Relaxed point defects in CrSi2 (I4/mmm)

Each is one defect in a periodic cell, named by the atoms that it adds and removes. Nearby atoms may have rearranged, and its site needn't be the most stable one. Unless it was free, the lattice is the bulk crystal's, which may come from another functional.

One interstitial H atom (Cr16HSi32), relaxed in r2SCAN with the lattice free:
49
Lattice="6.1205 6.1358 0 -6.1205 0 -7.4658 -24.4821 0 -14.9315" pbc="T T T"
Si -24.472 2.919 -19.934
Si -21.417 6.133 -19.895
Cr -26.004 1.532 -18.681
Cr -22.946 4.603 -18.678
Si -21.413 3.069 -17.461
Si -18.352 6.131 -17.464
Si -22.942 1.53 -16.166
Si -19.882 1.541 -16.166
Si -19.88 4.603 -16.166
Si -16.823 4.603 -16.166
Cr -21.413 0 -14.951
Cr -21.411 3.071 -14.951
Cr -24.472 0.006 -14.938
Cr -18.352 3.065 -14.938
Si -19.909 1.513 -13.747
Si -16.794 1.513 -13.747
Si -16.812 4.603 -13.743
Si -13.764 4.603 -13.734
Si -15.296 3.074 -12.429
Si -12.231 3.08 -12.435
Si -12.231 6.126 -12.435
Si -9.166 6.133 -12.429
Cr -16.82 1.532 -11.215
Cr -13.763 1.539 -11.215
Cr -13.765 4.603 -11.216
Cr -10.697 4.603 -11.216
Si -15.291 0.002 -9.995
Si -12.231 0.024 -9.982
Si -12.231 3.075 -9.999
Si -9.17 3.069 -9.995
Si -10.701 1.541 -8.701
Si -7.641 1.53 -8.701
Si -7.636 4.603 -8.698
Si -4.586 4.603 -8.698
Cr -12.231 0 -7.485
Cr -9.17 0 -7.486
Cr -9.172 3.071 -7.486
Cr -6.111 3.071 -7.485
Si -7.668 1.558 -6.281
Si -4.553 1.558 -6.281
Si -4.577 4.603 -6.268
Si -1.53 4.603 -6.277
Si -6.111 0.152 -5.002
Si -3.046 3.074 -4.964
H 0.01 4.603 -4.509
Cr -4.579 1.539 -3.749
Cr -1.516 4.603 -3.746
Si -3.051 0.002 -2.53
Si 0.01 3.047 -2.517
